Relaxed structures from a DFT study of P on N's site in InAl7N8 (Cm)

They can include metastable forms and reference structures, such as a clean host or a free molecule. Learned potentials proposed many of the starting structures, and made any amorphous part.

A periodic cell (Al28In4N31P), relaxed in r2SCAN:
64
Lattice="-5.0701 6.3149 5.4776 5.0701 6.3149 -5.4776 -5.1002 6.3149 -5.4806" pbc="T T T"
Al -0.01 11.022 -8.157
N -0.724 9.451 -7.421
Al -2.612 9.435 -7.271
Al -2.516 12.628 -7.32
N -0.601 12.628 -7.303
Al -2.612 15.821 -7.271
N -3.004 6.313 -5.472
P 1.87 6.313 -5.455
In 0.029 9.418 -5.47
Al -5.104 9.498 -5.455
N -3.182 9.466 -5.464
N 2.131 9.542 -5.464
In -5.058 12.628 -5.492
N -2.956 12.629 -5.487
Al -0.038 12.629 -5.451
Al -5.104 15.757 -5.456
N -3.184 15.79 -5.464
Al -0.425 6.313 -5.439
Al -2.53 11.024 -4.584
Al -2.53 14.233 -4.583
Al -2.645 7.914 -4.492
N -5.752 10.955 -4.478
N -0.658 11.141 -4.498
N -5.752 14.3 -4.478
N -0.788 7.825 -4.422
N -5.666 8.05 -4.432
Al 2.644 8.106 -4.39
N -5.665 17.206 -4.432
N -3.181 11.004 -2.798
Al 0.002 11.042 -2.759
N -3.181 14.252 -2.797
N -3.194 4.718 -2.672
Al -0.029 4.745 -2.724
N 1.9 4.703 -2.657
Al -5.081 7.919 -2.679
N -3.195 7.909 -2.672
Al -0.03 7.882 -2.724
N 1.9 7.924 -2.657
Al -5.108 11.045 -2.735
Al -5.108 14.211 -2.735
Al -2.514 12.628 -2.092
N -0.704 6.313 -1.957
N -0.642 12.628 -2.033
N -5.794 9.491 -1.944
Al -7.661 12.628 -1.858
N -5.764 12.628 -1.864
Al -2.494 3.149 -1.824
N -0.582 3.144 -1.815
Al -2.596 6.314 -1.815
Al -2.495 9.477 -1.824
N -0.583 9.483 -1.815
N -3.159 6.313 0.025
N -2.941 9.399 0.014
In -5.043 9.524 0.006
In -0.093 12.628 -0.01
Al -2.524 4.781 0.95
Al -2.524 7.845 0.95
N -5.727 7.802 0.98
Al -7.714 11.027 0.985
Al -2.426 10.835 1.087
N -5.858 11.117 1.056
N -3.173 4.741 2.748
Al -5.068 7.899 2.719
N -3.173 7.886 2.748

A periodic cell (Al28In4N31P, charge +2), relaxed in r2SCAN:
64
Lattice="-5.0701 6.3149 5.4776 5.0701 6.3149 -5.4776 -5.1002 6.3149 -5.4806" pbc="T T T"
Al -0.024 11.04 -8.049
N -0.725 9.44 -7.421
Al -2.486 12.642 -7.274
N -0.589 12.654 -7.279
Al -2.62 15.814 -7.271
Al -2.605 9.404 -7.234
Al -0.87 6.424 -5.516
In 4.955 6.392 -5.537
N -3.23 9.466 -5.452
In 0.028 9.463 -5.469
N 2.132 9.481 -5.478
In -5.07 12.608 -5.51
N -2.968 12.635 -5.463
N -3.189 15.753 -5.471
Al -2.553 11.034 -4.573
Al -2.53 14.221 -4.557
N -5.781 10.95 -4.483
N -0.678 11.177 -4.497
N -5.749 14.282 -4.477
N -0.829 7.894 -4.432
N -5.736 8.041 -4.445
Al -2.68 7.992 -4.435
Al 2.553 8.051 -4.364
N -5.425 17.22 -4.448
N -3.214 10.98 -2.786
Al -0.042 11.048 -2.761
N -3.183 14.238 -2.759
N -3.187 4.716 -2.659
Al 0.169 4.823 -2.74
Al -5.107 7.932 -2.67
N -3.222 7.906 -2.655
Al -0.038 7.885 -2.746
Al -5.134 11.041 -2.748
Al -5.102 14.216 -2.742
N 2.057 4.694 -2.605
N 1.883 7.912 -2.63
N -0.694 6.301 -2.004
Al -7.695 12.604 -1.952
Al -2.636 12.587 -2.039
N -0.736 12.648 -2.012
N -0.56 3.219 -1.892
N -5.808 9.505 -1.924
N -5.797 12.644 -1.902
Al -2.476 3.153 -1.839
Al -2.581 6.311 -1.818
Al -2.497 9.468 -1.818
N -0.594 9.479 -1.84
Al -0.047 3.204 0.002
Al -5.098 6.345 0.039
N -3.157 6.292 0.019
N -2.847 9.38 0.031
Al -0.028 9.352 -0.045
In -4.97 9.551 -0.009
N -7.947 12.586 0.028
P -3.385 12.406 0.192
N -4.886 11.528 0.825
Al -2.544 4.747 0.935
Al -2.518 7.81 0.952
N -5.72 7.867 0.97
Al -8.363 10.99 0.98
Al -2.243 10.744 1.155
N -3.214 4.722 2.738
Al -5.096 7.925 2.712
N -3.201 7.874 2.753

A periodic cell (Al28In4N31P, charge +2, atomic moments summing to 1.2 μB), relaxed in r2SCAN:
64
Lattice="-5.0701 6.3149 5.4776 5.0701 6.3149 -5.4776 -5.1002 6.3149 -5.4806" pbc="T T T"
Al 0.001 11.033 -8.146
N -0.729 9.458 -7.433
Al -2.614 9.428 -7.26
Al -2.506 12.628 -7.291
N -0.594 12.628 -7.295
Al -2.614 15.828 -7.26
N -2.886 6.313 -5.476
P 1.829 6.313 -5.476
In 0.014 9.449 -5.484
Al -5.104 9.497 -5.468
N -3.182 9.462 -5.456
N 2.123 9.486 -5.467
In -5.071 12.627 -5.489
N -2.969 12.628 -5.474
Al -5.104 15.76 -5.468
N -3.182 15.794 -5.456
Al -0.041 12.628 -5.446
Al -2.537 11.027 -4.588
Al -2.536 14.229 -4.587
Al -2.624 7.95 -4.471
N -5.767 10.941 -4.487
N -0.665 11.147 -4.488
N -5.767 14.315 -4.487
N -0.736 7.826 -4.43
N -5.661 8.021 -4.441
N -5.66 17.236 -4.441
Al 2.678 8.149 -4.308
Al -5.11 11.029 -2.752
N -3.187 10.997 -2.795
Al -0.011 11.034 -2.756
Al -5.11 14.227 -2.751
N -3.188 14.259 -2.795
N -3.179 4.714 -2.672
Al -0.018 4.749 -2.709
Al -5.069 7.908 -2.669
N -3.179 7.912 -2.672
Al -0.018 7.878 -2.709
N 1.905 4.712 -2.639
N 1.904 7.915 -2.639
Al -2.531 12.628 -2.171
N -0.699 6.313 -1.961
N -5.799 9.483 -1.956
N -0.668 12.627 -1.998
Al -7.666 12.628 -1.915
N -5.752 12.628 -1.89
Al -2.483 3.143 -1.831
N -0.578 3.146 -1.816
Al -2.581 6.313 -1.815
Al -2.483 9.483 -1.831
N -0.578 9.48 -1.816
N -3.161 6.314 0.019
In -5.057 9.492 -0.006
N -2.947 9.455 0.011
Al -5.798 12.628 -0.002
Al -2.53 4.775 0.947
Al -2.53 7.851 0.947
N -5.735 7.794 0.99
Al -7.694 10.991 1.007
N -5.805 11.116 1.047
Al -2.391 10.793 1.169
N -3.182 4.739 2.742
Al -5.081 7.907 2.723
N -3.182 7.887 2.743
In -5.065 6.314 5.46

A periodic cell (Al28In4N31P, charge +4), relaxed in r2SCAN:
64
Lattice="-5.0701 6.3149 5.4776 5.0701 6.3149 -5.4776 -5.1002 6.3149 -5.4806" pbc="T T T"
Al -0.043 10.992 -8.159
N -0.74 9.419 -7.443
Al 2.583 9.39 -7.355
Al -2.622 9.448 -7.302
N -0.638 12.575 -7.302
Al -2.55 12.657 -7.307
Al -2.788 15.834 -7.02
N -3.21 9.444 -5.458
In -0.007 9.364 -5.502
N -3.01 12.588 -5.466
Al -0.097 12.606 -5.474
N 2.145 9.118 -5.434
P 2.637 7.351 -5.301
N -3.271 15.805 -5.297
N -5.882 7.889 -4.591
Al -2.535 11.021 -4.564
Al -2.585 14.18 -4.558
Al -2.589 7.946 -4.482
N -5.897 10.763 -4.474
N -0.64 11.089 -4.528
N -5.801 14.245 -4.487
N -5.747 17.257 -4.453
N -0.726 7.774 -4.419
Al -0.02 10.975 -2.792
Al -5.12 14.191 -2.756
N -3.218 14.217 -2.793
Al -0.026 4.74 -2.745
N 1.874 4.749 -2.673
Al -5.08 7.766 -2.676
N -3.229 7.914 -2.713
Al 0.017 7.862 -2.708
Al -5.091 11.025 -2.736
N -3.178 11.059 -2.727
N -3.204 4.69 -2.616
N 1.912 8.004 -2.539
N -5.911 9.408 -2.093
N -0.569 12.581 -2.064
Al -2.436 12.696 -2.066
N -0.72 6.291 -1.968
N -0.594 3.119 -1.878
Al -7.632 12.626 -1.94
N -5.717 12.588 -1.859
Al -2.595 6.317 -1.839
Al -2.495 9.498 -1.834
N -0.589 9.458 -1.807
Al 0.002 3.121 -0.108
In -5.097 9.447 -0.073
In -10.04 12.491 -0.11
In -0.006 6.246 -0.015
N -3.211 6.368 -0.02
N -2.99 9.544 -0.006
N -7.921 12.599 -0.001
Al -5.825 12.597 0.017
Al -0.102 9.42 0.059
Al -2.614 4.931 0.908
N -5.776 7.773 0.949
Al -2.558 7.924 0.926
N -5.789 11.078 1.007
Al -7.666 10.977 1.084
Al -2.487 10.961 1.11
Al -1.99 2.736 1.807
N -3.152 4.653 2.704
Al -5.06 7.878 2.667
N -3.174 7.878 2.722

A periodic cell (Al28In4N31P, charge -2), relaxed in r2SCAN:
64
Lattice="-5.0701 6.3149 5.4776 5.0701 6.3149 -5.4776 -5.1002 6.3149 -5.4806" pbc="T T T"
Al -0.005 11.035 -8.169
N -0.725 9.457 -7.424
Al -2.605 9.428 -7.269
Al -2.49 12.628 -7.297
N -0.58 12.629 -7.281
Al -2.605 15.83 -7.267
P 1.782 6.316 -5.466
In 0.068 9.416 -5.491
N -3.157 9.456 -5.452
N 2.159 9.529 -5.472
In -5.041 12.626 -5.467
N -2.936 12.629 -5.469
N -3.159 15.799 -5.452
N -2.503 6.308 -5.371
Al -0.558 6.312 -5.395
Al -5.091 9.428 -5.448
Al -0.018 12.628 -5.437
Al -5.091 15.827 -5.45
Al -2.498 11.023 -4.563
Al -2.496 14.234 -4.562
Al -2.558 7.931 -4.461
N -5.741 10.928 -4.507
N -0.623 11.119 -4.528
N -5.739 14.329 -4.509
N -0.702 7.898 -4.355
N -5.694 8.019 -4.406
Al 2.643 8.071 -4.394
N -5.685 17.248 -4.417
Al -5.142 11.038 -2.751
N -3.236 10.959 -2.811
Al -5.14 14.219 -2.753
N -3.234 14.297 -2.81
N -3.18 4.72 -2.658
Al 0.013 4.726 -2.681
Al -5.077 7.911 -2.686
N -3.18 7.906 -2.658
Al 0.012 7.901 -2.682
Al -0.013 11.083 -2.739
N 1.928 4.713 -2.631
N 1.926 7.915 -2.628
N -0.897 12.623 -2.285
Al -2.66 12.627 -2.123
N -0.678 6.313 -1.941
N -5.795 9.488 -1.94
N -5.773 12.629 -1.928
Al -2.482 3.139 -1.823
N -0.573 3.132 -1.801
Al -2.573 6.313 -1.809
Al -2.484 9.488 -1.825
N -0.574 9.494 -1.802
Al -7.728 12.63 -1.781
N -3.133 6.314 0.028
N -2.908 9.415 0.005
In -5 9.524 -0.009
Al -2.509 4.765 0.946
Al -2.507 7.863 0.945
N -5.691 7.821 0.955
Al -7.625 11.005 1.019
Al -2.422 10.875 1.08
N -5.77 11.043 1.124
N -3.163 4.733 2.729
Al -5.079 7.852 2.748
N -3.16 7.896 2.726
In -5.029 6.325 5.276

A periodic cell (Al28In4N31P, charge +1, atomic moments summing to 0.6 μB), relaxed in r2SCAN:
64
Lattice="-5.0701 6.3149 5.4776 5.0701 6.3149 -5.4776 -5.1002 6.3149 -5.4806" pbc="T T T"
Al -0.014 11.019 -8.158
N -0.73 9.445 -7.43
Al -2.617 9.422 -7.271
Al -2.513 12.619 -7.313
N -0.599 12.619 -7.302
Al -2.618 15.815 -7.271
Al -0.688 6.304 -5.467
P 1.881 6.302 -5.45
In 0.032 9.433 -5.486
Al -5.112 9.489 -5.462
N -3.186 9.453 -5.464
N 2.13 9.531 -5.47
In -5.066 12.619 -5.495
N -2.963 12.619 -5.486
Al -0.039 12.619 -5.451
Al -5.113 15.749 -5.462
N -3.186 15.785 -5.464
Al -2.536 11.017 -4.59
Al -2.535 14.222 -4.59
Al -2.63 7.94 -4.478
N -5.759 10.942 -4.484
N -0.666 11.136 -4.493
N -5.759 14.297 -4.484
N -0.75 7.822 -4.43
N -5.673 8.021 -4.446
Al 2.639 8.127 -4.369
N -5.673 17.217 -4.446
N -3.188 10.988 -2.801
Al -0.015 11.029 -2.757
N -3.187 14.25 -2.801
N -3.191 4.708 -2.682
Al -0.019 4.738 -2.714
N 1.902 4.694 -2.651
Al -5.085 7.904 -2.681
N -3.192 7.9 -2.682
Al -0.019 7.871 -2.715
N 1.902 7.914 -2.651
Al -5.109 11.022 -2.749
Al -5.108 14.216 -2.75
Al -2.548 12.619 -2.141
N -0.705 6.305 -1.965
N -5.801 9.478 -1.952
N -0.675 12.618 -2
Al -7.667 12.618 -1.906
N -5.751 12.62 -1.882
Al -2.493 3.142 -1.826
N -0.583 3.138 -1.818
Al -2.594 6.304 -1.817
Al -2.493 9.466 -1.827
N -0.584 9.471 -1.818
N -3.163 6.304 0.018
N -2.94 9.392 0.007
In -5.038 9.49 -0.007
N -7.967 12.618 0.001
In -0.018 12.62 -0.01
Al -2.529 4.774 0.939
Al -2.529 7.834 0.939
N -5.735 7.786 0.986
Al -7.698 10.982 1
N -5.818 11.101 1.048
Al -2.431 10.796 1.108
N -3.184 4.736 2.742
Al -5.085 7.894 2.723
N -3.184 7.872 2.742

A periodic cell (Al28In4N31P, charge +3, atomic moments summing to 0.6 μB), relaxed in r2SCAN:
64
Lattice="-5.0701 6.3149 5.4776 5.0701 6.3149 -5.4776 -5.1002 6.3149 -5.4806" pbc="T T T"
Al -0.003 11.044 -8.04
N -0.732 9.449 -7.429
Al -2.482 12.629 -7.266
N -0.588 12.654 -7.278
Al -2.625 15.814 -7.285
Al -2.609 9.397 -7.215
Al -0.901 6.429 -5.534
In 4.983 6.387 -5.535
In 0.011 9.473 -5.473
N 2.12 9.475 -5.492
N -2.976 12.64 -5.46
N -3.19 15.749 -5.491
N -3.224 9.472 -5.432
Al -2.555 11.045 -4.565
Al -2.536 14.228 -4.568
N -5.783 10.947 -4.485
N -0.683 11.183 -4.491
N -5.758 14.289 -4.485
N -0.821 7.885 -4.445
N -5.716 8.035 -4.447
Al -2.675 7.992 -4.428
Al 2.613 8.117 -4.363
N -5.413 17.22 -4.445
Al -0.047 7.881 -2.756
Al -0.045 11.046 -2.76
N -3.194 14.26 -2.768
N -3.175 4.721 -2.665
Al 0.165 4.805 -2.716
Al -5.096 7.927 -2.664
N 1.884 7.881 -2.68
Al -5.143 11.047 -2.748
N -3.218 11.004 -2.748
Al -5.113 14.225 -2.75
N 2.045 4.686 -2.585
N -3.215 7.913 -2.648
Al -2.62 12.636 -2.086
N -0.69 6.297 -2.014
Al -7.697 12.602 -1.962
N -0.744 12.648 -1.998
N -0.559 3.212 -1.883
N -5.813 9.505 -1.927
N -5.797 12.648 -1.907
Al -2.472 3.163 -1.849
Al -2.575 6.314 -1.821
Al -2.491 9.471 -1.813
N -0.591 9.474 -1.844
Al -0.023 9.352 -0.052
Al -0.034 3.209 0.002
Al -5.102 6.345 0.042
N -3.16 6.298 0.014
In 0.021 6.295 -0.031
N -2.853 9.408 0.039
In -4.98 9.522 -0.017
N -7.95 12.582 0.024
P -3.437 12.307 0.229
N -4.889 11.538 0.814
Al -2.546 4.754 0.928
Al -2.521 7.811 0.952
N -5.728 7.865 0.98
Al -8.363 10.982 0.976
Al -2.202 10.697 1.226
N -3.217 4.718 2.728
Al -5.094 7.926 2.717
N -3.203 7.875 2.754

A periodic cell (Al28In4N31P, charge +6), relaxed in r2SCAN:
64
Lattice="-5.0701 6.3149 5.4776 5.0701 6.3149 -5.4776 -5.1002 6.3149 -5.4806" pbc="T T T"
Al 0.137 11.179 -8.032
N -0.842 9.568 -7.571
Al -2.614 15.834 -7.383
Al -2.49 12.697 -7.35
N -0.595 12.703 -7.295
Al -2.749 9.41 -7.186
N -2.849 6.293 -5.457
Al -0.849 6.374 -5.494
In 4.973 6.376 -5.521
In -0.042 9.489 -5.525
N 2.068 9.462 -5.521
N -3.019 12.641 -5.534
Al -0.068 12.64 -5.455
N -3.071 15.744 -5.535
N -3.242 9.505 -5.429
Al -2.581 11.074 -4.575
Al -2.542 14.192 -4.59
N -0.771 7.872 -4.486
N -5.728 8.039 -4.466
N -5.803 11.01 -4.494
N -0.713 11.176 -4.519
N -5.9 14.5 -4.489
N -5.191 17.214 -4.455
Al -2.639 7.999 -4.435
Al 2.616 8.121 -4.403
N 2.023 4.753 -2.94
Al -0.038 7.914 -2.788
Al -5.135 11.098 -2.76
Al -0.037 11.071 -2.792
N -3.222 14.268 -2.773
N -3.071 4.758 -2.656
Al -0.098 4.79 -2.664
N 1.877 7.9 -2.748
Al -5.075 7.965 -2.705
N -3.221 11.076 -2.739
Al -5.125 14.231 -2.729
N -3.189 7.998 -2.626
Al -2.543 12.662 -2.16
N -0.685 6.372 -1.976
N -5.809 9.535 -2.022
N -0.722 12.653 -1.989
N -0.595 9.505 -1.865
Al -7.68 12.617 -1.932
N -5.758 12.683 -1.876
Al -2.471 3.164 -1.84
N -0.555 3.191 -1.832
Al -2.556 6.389 -1.825
Al -2.491 9.585 -1.808
Al 0.142 9.401 -0.179
In -5.291 9.448 -0.065
Al -0.056 3.231 0.039
N -3.199 6.326 -0.019
In -0.028 6.382 0
N -2.931 9.802 0.189
P -3.417 11.363 0.843
Al -2.571 4.765 0.907
Al -2.69 7.79 0.944
N -5.099 11.306 0.93
N -5.737 7.793 1.016
Al -8.264 10.994 0.965
Al -1.53 9.912 1.604
N -3.217 4.762 2.704
Al -5.109 7.923 2.744
N -3.211 7.912 2.747

A periodic cell (Al28In4N31P, charge +5, atomic moments summing to 0.4 μB), relaxed in r2SCAN:
64
Lattice="-5.0701 6.3149 5.4776 5.0701 6.3149 -5.4776 -5.1002 6.3149 -5.4806" pbc="T T T"
Al 0.141 11.178 -8.042
N -0.835 9.564 -7.572
Al -2.499 12.685 -7.357
Al -2.611 15.806 -7.436
N -0.599 12.698 -7.304
Al -2.755 9.419 -7.166
N -3.067 15.74 -5.568
N -2.837 6.291 -5.458
Al -0.812 6.385 -5.499
In -0.033 9.499 -5.524
N 2.067 9.515 -5.53
N -3.014 12.649 -5.536
Al -0.069 12.645 -5.461
N -3.244 9.517 -5.403
Al 2.56 7.992 -4.579
Al -2.536 14.193 -4.583
N -0.778 7.884 -4.489
N -5.743 8.038 -4.474
N -5.793 11.018 -4.488
Al -2.585 11.102 -4.53
N -0.715 11.183 -4.524
N -5.895 14.491 -4.491
N -5.193 17.205 -4.462
Al -2.644 7.998 -4.435
N 1.978 4.697 -2.837
Al -0.027 7.909 -2.801
N 1.887 7.87 -2.821
Al -5.117 11.106 -2.755
Al -0.043 11.082 -2.796
N -3.223 14.301 -2.81
N -3.069 4.772 -2.674
Al -5.094 7.965 -2.722
N -3.207 11.12 -2.691
Al -5.108 14.233 -2.735
Al -0.085 4.782 -2.647
N -3.198 8.004 -2.626
N -0.688 6.374 -1.976
N -5.803 9.539 -2.027
N -0.712 12.653 -2.012
N -0.594 9.501 -1.872
Al -7.68 12.614 -1.928
N -5.761 12.688 -1.884
Al -2.59 12.74 -1.949
Al -2.484 3.17 -1.848
N -0.569 3.185 -1.829
Al -2.558 6.395 -1.828
Al -2.495 9.597 -1.802
Al 0.146 9.396 -0.188
In -5.285 9.469 -0.07
In -0.118 12.691 -0.058
Al -0.068 3.226 0.048
N -3.198 6.329 -0.021
In -0.02 6.383 -0.001
N -2.938 9.746 0.214
Al -2.564 4.764 0.91
Al -2.698 7.791 0.944
Al -8.263 10.991 0.945
N -5.066 11.32 0.94
P -3.374 11.334 0.908
N -5.726 7.806 1.004
Al -1.518 9.885 1.612
N -3.217 4.761 2.7
Al -5.112 7.919 2.742
N -3.206 7.913 2.755

A periodic cell (Al28In4N31P), relaxed in r2SCAN:
64
Lattice="-5.0701 6.3149 5.4776 5.0701 6.3149 -5.4776 -5.1002 6.3149 -5.4806" pbc="T T T"
Al 0.063 10.795 -8.342
N -0.741 9.393 -7.454
Al -2.624 9.483 -7.318
Al -2.789 12.631 -7.311
P -0.558 12.632 -7.285
Al -2.624 15.78 -7.317
N -2.98 6.317 -5.466
Al -0.02 6.316 -5.455
N -3.155 9.494 -5.466
In -0.014 9.526 -5.503
N 2.094 9.489 -5.472
N -3.155 15.769 -5.465
In -5.09 6.317 -5.419
N 1.93 6.317 -5.445
N -3.076 12.631 -5.445
Al -2.514 7.909 -4.564
N -0.655 7.798 -4.517
Al 2.522 7.908 -4.525
N -5.765 8.068 -4.536
N -5.737 10.938 -4.455
Al -2.562 11.072 -4.514
Al -2.563 14.19 -4.514
N -5.737 14.325 -4.455
N -5.765 17.195 -4.537
N -0.684 11.14 -4.37
Al -5.007 8.153 -2.864
N -3.122 4.655 -2.762
Al -0.08 4.741 -2.761
Al -0.08 7.893 -2.761
N -3.122 7.979 -2.762
N 1.82 4.724 -2.739
N 1.821 7.909 -2.739
Al -5.092 11.089 -2.718
N -3.185 11.051 -2.697
Al -0.014 11.054 -2.654
Al -5.092 14.174 -2.718
N -3.185 14.213 -2.697
N -0.764 6.317 -1.996
N -5.811 9.555 -1.976
N -0.697 12.632 -1.912
Al -2.484 3.135 -1.816
N -0.585 3.174 -1.807
Al -2.686 6.317 -1.845
Al -2.484 9.499 -1.816
N -0.585 9.46 -1.807
Al -7.594 12.632 -1.819
N -5.674 12.631 -1.813
Al -2.583 12.632 -1.809
Al -0.002 3.2 -0.002
In -0.084 6.317 -0.022
In -5.084 9.421 -0.025
Al -0.001 9.433 -0.002
N -2.976 9.459 0.005
N -3.081 6.317 0.095
Al -4.994 6.316 0.322
Al -7.584 11.04 0.913
Al -2.506 4.715 0.983
Al -2.506 7.919 0.983
Al -2.548 11.041 0.953
N -5.725 11.15 0.961
N -5.754 7.807 1.108
N -3.175 4.755 2.779
Al -5.084 7.895 2.824
N -3.175 7.878 2.778

A periodic cell (Al28In4N31P, charge +2), relaxed in r2SCAN:
64
Lattice="-5.0701 6.3149 5.4776 5.0701 6.3149 -5.4776 -5.1002 6.3149 -5.4806" pbc="T T T"
In -0.037 12.63 -10.908
Al -0.036 10.819 -8.254
Al -3.147 12.63 -7.587
N -0.748 9.367 -7.431
Al -2.628 9.45 -7.324
Al -2.628 15.809 -7.324
P -0.936 12.63 -6.948
N -2.664 12.63 -5.735
Al -0.059 6.315 -5.451
N 1.907 6.315 -5.458
Al -5.103 9.491 -5.459
N -3.163 9.488 -5.473
In 0.004 9.487 -5.486
N 2.107 9.495 -5.493
Al -5.103 15.769 -5.459
N -3.163 15.771 -5.472
Al -2.573 7.884 -4.562
Al 2.52 7.918 -4.576
N -0.716 7.794 -4.504
N -5.773 8.041 -4.477
N -5.691 10.953 -4.469
Al -2.464 11.006 -4.538
N -5.691 14.306 -4.469
Al -2.464 14.254 -4.538
N -5.773 17.218 -4.477
N -0.618 11.115 -4.346
N 1.783 4.647 -2.822
Al -0.11 4.664 -2.788
Al -0.111 7.966 -2.788
N 1.783 7.983 -2.822
Al -5.106 8.125 -2.777
N -3.169 11.054 -2.754
N -3.169 14.206 -2.754
N -3.207 4.729 -2.714
N -3.207 7.901 -2.714
Al -5.076 11.091 -2.715
Al -5.076 14.168 -2.715
Al 0 11.045 -2.621
N -0.613 6.315 -1.994
N -5.818 9.577 -1.954
N -0.698 12.63 -1.913
Al -2.512 3.141 -1.829
N -0.61 3.165 -1.784
Al -2.598 6.315 -1.821
Al -2.512 9.489 -1.828
N -0.611 9.465 -1.784
Al -7.582 12.63 -1.824
N -5.665 12.63 -1.816
Al -2.582 12.63 -1.831
In -0.025 6.315 -0.002
N -2.963 9.45 -0.016
In -5.067 9.457 -0.009
N -8.082 12.63 -0.006
N -3.035 6.315 0.073
Al -4.878 6.315 0.456
Al -2.55 11.027 0.901
Al -7.643 11.06 0.915
Al -2.482 4.708 0.976
Al -2.482 7.922 0.976
N -5.786 11.151 0.973
N -5.688 7.829 1.131
N -3.164 4.766 2.763
N -3.164 7.864 2.763
Al -5.07 7.899 2.857

A periodic cell (Al28In4N31P, charge +4), relaxed in r2SCAN:
64
Lattice="-5.0701 6.3149 5.4776 5.0701 6.3149 -5.4776 -5.1002 6.3149 -5.4806" pbc="T T T"
In -0.061 12.634 -10.923
Al -0.021 10.863 -8.339
N -0.786 9.496 -7.382
Al -2.818 12.606 -7.353
Al -2.677 9.44 -7.26
Al 2.489 9.428 -7.341
Al -2.647 15.68 -7.295
N 2.138 9.464 -5.486
N -2.959 12.592 -5.507
Al -5.107 15.74 -5.454
N -3.158 15.73 -5.453
Al -0.031 6.33 -5.408
N 1.905 6.287 -5.436
In 0.031 9.478 -5.448
In -5.111 12.602 -5.437
N -3.296 9.419 -5.311
Al -2.53 7.763 -4.611
N -5.752 8.102 -4.63
Al 2.563 7.876 -4.539
Al -2.505 11.044 -4.535
N -0.637 11.177 -4.452
Al -2.556 14.172 -4.506
N -5.788 17.215 -4.516
N -0.708 7.79 -4.446
N -5.681 10.819 -4.367
N -5.734 14.297 -4.432
Al -4.561 9.103 -3.598
Al -0.071 4.755 -2.791
N 1.848 7.85 -2.755
N -3.245 4.714 -2.705
N 1.851 4.702 -2.705
Al -0.061 7.866 -2.72
N -3.277 10.881 -2.721
Al -0.004 11.025 -2.681
Al -5.13 14.236 -2.688
N -3.233 14.164 -2.705
N -3.411 7.827 -2.64
Al -5.128 11.248 -2.649
N -0.681 3.182 -1.983
N -5.735 9.103 -1.984
N -0.731 6.291 -1.936
P -5.106 7.382 -1.945
N -0.737 12.575 -1.944
N -0.611 9.425 -1.808
Al -7.65 12.599 -1.796
Al -2.604 12.608 -1.79
N -5.726 12.68 -1.751
Al -2.59 6.216 -1.735
Al -2.482 9.457 -1.686
Al -0.258 3.193 -0.247
N -8.105 12.56 0.005
N -3.03 6.261 0.138
N -2.991 9.426 0.074
In -5.083 9.453 0.079
Al -4.929 6.391 0.284
Al -7.646 11.013 0.927
Al -2.514 4.662 1.027
Al -2.501 7.885 1.038
Al -2.554 11.022 0.964
N -5.778 11.174 0.965
N -5.771 7.794 1.092
N -3.125 4.675 2.815
Al -5.12 7.841 2.795
N -3.205 7.851 2.825

A periodic cell (Al28In4N31P, charge +4, atomic moments summing to 1.2 μB), relaxed in r2SCAN:
64
Lattice="-5.0701 6.3149 5.4776 5.0701 6.3149 -5.4776 -5.1002 6.3149 -5.4806" pbc="T T T"
Al 0.052 10.782 -8.326
N -0.738 9.43 -7.425
Al -2.626 9.458 -7.326
Al -2.627 15.805 -7.326
P -1.228 12.632 -6.705
N -2.713 12.632 -5.747
In -5.087 6.318 -5.473
Al -0.041 6.316 -5.454
N 1.914 6.317 -5.459
Al -5.091 9.474 -5.472
N -3.157 9.481 -5.479
In 0.033 9.466 -5.487
N 2.124 9.479 -5.487
Al -5.092 15.789 -5.472
N -3.158 15.781 -5.478
Al -2.556 7.88 -4.581
Al 2.533 7.897 -4.566
N -0.704 7.794 -4.507
N -5.758 8.017 -4.483
N -5.682 10.913 -4.451
Al -2.495 10.976 -4.517
Al -2.495 14.287 -4.517
N -5.682 14.35 -4.451
N -5.759 17.248 -4.483
N -0.628 11.137 -4.405
Al -0.109 4.614 -2.807
N 1.807 4.658 -2.808
Al -0.109 8.02 -2.807
N 1.807 7.975 -2.808
Al -5.018 8.166 -2.848
N -3.166 4.736 -2.711
N -3.166 7.898 -2.71
Al -5.07 11.077 -2.701
N -3.168 11.05 -2.749
Al -5.07 14.186 -2.701
N -3.169 14.213 -2.749
Al 0.004 11.055 -2.632
Al 1.617 6.316 -2.076
N -0.472 6.317 -1.98
N -5.809 9.519 -1.947
N -0.703 12.632 -1.946
Al -2.502 3.128 -1.816
N -0.607 3.145 -1.796
Al -2.557 6.317 -1.837
Al -2.502 9.506 -1.817
N -0.607 9.488 -1.796
Al -7.576 12.631 -1.837
N -5.66 12.632 -1.822
Al -2.586 12.632 -1.828
In -5.038 9.481 -0.009
N -2.946 9.469 -0.01
N -8.066 12.632 -0.02
N -2.986 6.317 0.056
In -0.12 6.315 0.084
Al -4.769 6.316 0.56
Al -7.626 11.067 0.896
Al -2.537 11.052 0.911
Al -2.462 4.671 0.982
Al -2.462 7.963 0.982
N -5.775 11.154 0.971
N -5.697 7.811 1.073
N -3.164 4.766 2.747
N -3.164 7.867 2.747
Al -5.066 7.893 2.846
